Relaxed structures: Ge/Si0.96875Ge0.03125 on Si0.25Ge0.75(001)

Each layer is strained to the substrate's lattice, and an alloy is one quasirandom cell.

A superlattice of the two layers (Ge49Si47), relaxed in r2SCAN:
96
Lattice="7.9139 0 0 0 7.9139 0 0 0 33.0252" pbc="T T T"
Ge 0 0 0.692
Ge 3.957 0 0.692
Ge 0 3.957 0.693
Ge 3.957 3.957 0.693
Ge 1.978 0 2.123
Ge 5.935 0 2.123
Ge 1.978 3.957 2.124
Ge 5.935 3.957 2.124
Ge 1.978 1.978 3.548
Ge 5.935 1.978 3.548
Ge 1.979 5.935 3.548
Ge 5.935 5.936 3.548
Ge 0 1.978 4.974
Ge 3.957 1.978 4.974
Ge 0 5.936 4.974
Ge 3.957 5.936 4.974
Ge 0 0 6.4
Ge 3.957 0 6.4
Ge 0 3.957 6.399
Ge 3.957 3.957 6.399
Ge 1.978 0 7.826
Ge 5.935 0 7.826
Ge 1.978 3.957 7.825
Ge 5.935 3.957 7.826
Ge 1.978 1.978 9.252
Ge 5.935 1.978 9.252
Ge 1.978 5.935 9.252
Ge 5.935 5.935 9.252
Ge 0 1.978 10.678
Ge 3.957 1.978 10.678
Ge 0 5.935 10.678
Ge 3.957 5.935 10.678
Ge 0 0 12.104
Ge 3.957 0 12.104
Ge 0 3.957 12.103
Ge 3.957 3.957 12.103
Ge 1.978 0 13.529
Ge 5.935 0 13.528
Ge 1.978 3.957 13.529
Ge 5.935 3.957 13.528
Ge 1.978 1.979 14.954
Ge 5.935 1.979 14.953
Ge 1.978 5.935 14.954
Ge 5.935 5.935 14.953
Ge 3.958 1.979 16.385
Ge 7.913 1.979 16.385
Ge 3.958 5.935 16.385
Ge 7.913 5.935 16.385
Si 3.959 0 17.753
Si 7.912 0 17.753
Si -0.001 3.957 17.756
Si 3.958 3.957 17.756
Si 1.978 0 19.065
Si 5.935 0 19.077
Si 1.978 3.957 19.075
Si 5.935 3.957 19.077
Si 1.978 1.973 20.395
Si 5.935 1.979 20.404
Si 1.978 5.941 20.395
Si 5.935 5.935 20.404
Si 0.004 1.975 21.725
Si 3.952 1.975 21.725
Si 0.004 5.939 21.725
Si 3.952 5.939 21.725
Si 0.025 3.957 23.039
Si 3.932 3.957 23.039
Si 0.001 0 23.06
Si 3.956 0 23.06
Si 1.978 0 24.388
Si 5.935 0 24.389
Si 1.978 3.957 24.387
Ge 5.935 3.957 24.389
Si 1.978 1.978 25.716
Si 5.935 1.953 25.738
Si 1.978 5.936 25.716
Si 5.935 5.961 25.738
Si 0.004 1.974 27.051
Si 3.953 1.974 27.051
Si 0.004 5.94 27.051
Si 3.953 5.94 27.051
Si 0.005 0 28.381
Si 3.952 0 28.381
Si 0 3.957 28.372
Si 3.957 3.957 28.372
Si 1.979 0 29.71
Si 5.935 0 29.701
Si 1.979 3.957 29.7
Si 5.935 3.957 29.7
Si 1.979 1.98 31.031
Si 5.935 1.979 31.027
Si 1.979 5.934 31.031
Si 5.935 5.935 31.027
Si -0.001 1.979 32.348
Si 3.958 1.979 32.348
Si -0.001 5.935 32.348
Si 3.958 5.935 32.348
